Relaxed structures: Pm-3m NdCd(110) on P42/mnm ZnF2(110)

3 cells of NdCd(110) on 3 of ZnF2(110), with [1-11] along [1-10]; the film is strained by +0.4% and +0.0% in the plane and +0.0% along its normal. The learned potential PET-MAD placed the film on the substrate, for up to three pairs of terminations. DFT then relaxed up to 6 Å on each side of the interface, with the rest of the substrate held and the rest of the film rigid, and the same atoms of each slab alone.

The interface (15 Cd, 72 F, 15 Nd and 36 Zn atoms), relaxed in r2SCAN+rVV10:
138
Lattice="0 6.6227 0 -9.3961 0 0 0 0 46.08" pbc="T T F"
F -9.395 6.622 6.734
F -6.263 6.622 6.734
F -3.131 6.622 6.734
Zn -7.828 0.003 7.871
Zn -4.696 0.003 7.871
Zn -1.564 0.003 7.871
F -7.826 2.089 7.89
F -4.694 2.089 7.89
F -1.562 2.089 7.89
F -7.828 4.542 7.902
F -4.696 4.542 7.902
F -1.564 4.542 7.902
Zn -9.392 3.315 8.105
Zn -6.26 3.315 8.105
Zn -3.128 3.315 8.105
F -6.264 0.009 9.306
F -3.132 0.009 9.306
F 0 0.009 9.306
F -6.263 3.308 10.07
F -3.131 3.308 10.07
F 0.001 3.308 10.07
Zn -9.395 -0.001 11.303
Zn -6.263 -0.001 11.303
Zn -3.131 -0.001 11.303
F -7.828 5.313 11.347
F -4.696 5.313 11.347
F -1.564 5.313 11.347
F -7.828 1.308 11.35
F -4.696 1.308 11.35
F -1.564 1.308 11.35
Zn -7.829 3.31 11.384
Zn -4.697 3.31 11.384
Zn -1.565 3.31 11.384
F -6.264 3.311 12.649
F -3.132 3.311 12.649
F 0 3.311 12.649
F -6.264 0 13.349
F -3.132 0 13.349
F 0 0 13.349
Zn -7.83 0 14.655
Zn -4.698 0 14.655
Zn -1.566 0 14.655
F -7.83 2.005 14.655
F -4.698 2.005 14.655
F -1.566 2.005 14.655
Zn -6.264 3.311 14.655
Zn -3.132 3.311 14.655
Zn 0 3.311 14.655
F -7.83 4.617 14.655
F -4.698 4.617 14.655
F -1.566 4.617 14.655
F -6.264 0 15.961
F -3.132 0 15.961
F 0 0 15.961
F -6.264 3.311 16.66
F -3.132 3.311 16.66
F 0 3.311 16.66
Zn -6.264 0 17.966
Zn -3.132 0 17.966
Zn 0 0 17.966
F -7.83 1.306 17.966
F -4.698 1.306 17.966
F -1.566 1.306 17.966
Zn -7.83 3.311 17.966
Zn -4.698 3.311 17.966
Zn -1.566 3.311 17.966
F -7.83 5.317 17.966
F -4.698 5.317 17.966
F -1.566 5.317 17.966
F -6.264 3.311 19.272
F -3.132 3.311 19.272
F 0 3.311 19.272
F -6.264 0 19.972
F -3.132 0 19.972
F 0 0 19.972
Zn -1.619 0.009 21.243
Zn -6.264 3.308 21.23
Zn -7.787 0.021 21.262
F -7.872 2.046 21.325
F -1.504 2.022 21.251
Zn -3.082 3.288 21.255
Zn -0.005 3.352 21.276
F -7.836 4.608 21.325
F -1.561 4.614 21.252
F -4.672 2.038 21.399
F -4.658 4.572 21.373
Zn -4.684 6.604 21.5
F -6.322 0.029 22.554
F -3.049 0.065 22.603
F -0.043 6.568 22.564
F -2.845 3.192 23.315
F -6.314 3.291 23.258
F -0.096 3.463 23.389
Zn -4.582 3.269 24.174
F -4.717 5.172 24.347
Zn -0.052 0.03 24.44
F -7.957 1.391 24.529
Zn -7.816 3.393 24.466
Zn -1.485 3.339 24.84
F -7.899 5.396 24.934
F -5.047 1.539 25.025
F -1.269 1.335 25.365
F -1.328 5.375 25.359
Zn -4.088 6.29 25.734
F -3.245 3.25 25.838
Zn -6.871 0.372 25.907
F -9.148 3.401 26.025
F -6.359 3.479 26.105
Nd -4.725 2.266 27.44
Nd -1.531 0.067 27.484
Nd -7.818 4.447 27.693
Cd -4.556 5.633 28.24
Cd -7.833 1.04 28.282
Cd -1.629 3.409 28.308
Cd -3.163 1.088 30.302
Cd -6.239 3.178 30.361
Cd -0.03 5.539 30.434
Nd -9.371 2.196 30.682
Nd -3.183 4.39 30.701
Nd -6.232 6.537 30.809
Cd -7.832 1.083 33.309
Nd -4.7 2.187 33.309
Cd -1.569 3.291 33.309
Nd -7.832 4.395 33.309
Cd -4.7 5.499 33.309
Nd -1.569 6.602 33.309
Nd 0 2.187 36.016
Nd -3.132 4.395 36.016
Nd -6.264 6.603 36.016
Cd -3.129 1.088 36.323
Cd -6.261 3.296 36.323
Cd -9.393 5.503 36.323
Cd -7.827 1.088 38.715
Cd -1.563 3.295 38.715
Cd -4.695 5.503 38.715
Nd -4.697 2.191 39.008
Nd -7.829 4.398 39.008
Nd -1.565 6.606 39.008

The strained slab of Pm-3m NdCd(110) alone (15 Cd and 15 Nd atoms), relaxed in r2SCAN+rVV10:
30
Lattice="0 6.6227 0 -9.3961 0 0 0 0 25.6" pbc="T T F"
Nd -1.559 0.111 7.484
Cd -7.823 1.215 7.508
Nd -4.691 2.319 7.484
Cd -1.559 3.422 7.508
Nd -7.823 4.526 7.484
Cd -4.691 5.63 7.508
Nd -6.256 0.111 10.113
Cd -3.124 1.216 10.098
Nd -9.388 2.319 10.113
Cd -6.256 3.424 10.098
Nd -3.124 4.526 10.113
Cd -9.388 5.631 10.098
Nd -1.561 0.108 12.788
Cd -7.825 1.212 12.788
Nd -4.693 2.316 12.788
Cd -1.561 3.42 12.788
Nd -7.825 4.523 12.788
Cd -4.693 5.627 12.788
Nd -6.257 0.108 15.496
Nd -9.389 2.316 15.496
Nd -3.125 4.524 15.496
Cd -3.121 1.217 15.803
Cd -6.253 3.424 15.803
Cd -9.385 5.632 15.803
Cd -7.82 1.216 18.195
Cd -1.556 3.424 18.195
Cd -4.688 5.631 18.195
Nd -1.558 0.112 18.488
Nd -4.69 2.319 18.488
Nd -7.822 4.527 18.488
